Relaxed surfaces of Be2Ge5N8 (C2/m)

Miller indices refer to the conventional cell with roughly a = 20.9 Å, b = 6.1 Å, c = 5.0 Å, beta = 90.6°. A slab's termination, or an adsorbate's site, needn't be the most stable one. Unless it was free, the lattice is the bulk crystal's, which may come from another functional.

A (100) slab (4 Be, 10 Ge and 16 N atoms), relaxed in r2SCAN:
30
Lattice="4.9651 0 0 0 6.065 0 0 0 22.7294" pbc="T T F"
N 1.418 0 6.981
N 1.443 3.032 7.089
Be 3.023 0 7.253
Be 3.049 3.032 7.26
Ge 0.7 1.507 7.746
N 3.754 1.532 7.748
N 3.754 4.533 7.748
Ge 0.7 4.558 7.746
N 1.3 1.449 9.554
Ge 3.131 1.527 9.587
Ge 3.131 4.538 9.587
N 1.3 4.616 9.554
N 3.828 0 10.32
Ge 0.691 0 10.501
N 3.678 3.032 10.461
Ge 4.164 3.032 12.229
N 1.178 0 12.268
N 1.027 3.032 12.409
Ge 1.724 1.505 13.143
Ge 1.724 4.56 13.143
N 3.555 1.583 13.175
N 3.555 4.482 13.175
N 1.102 1.501 14.981
Ge 4.156 1.525 14.984
Ge 4.156 4.54 14.984
N 1.102 4.564 14.981
Be 1.806 0 15.47
Be 1.832 3.032 15.477
N 3.413 0 15.64
N 3.437 3.032 15.749
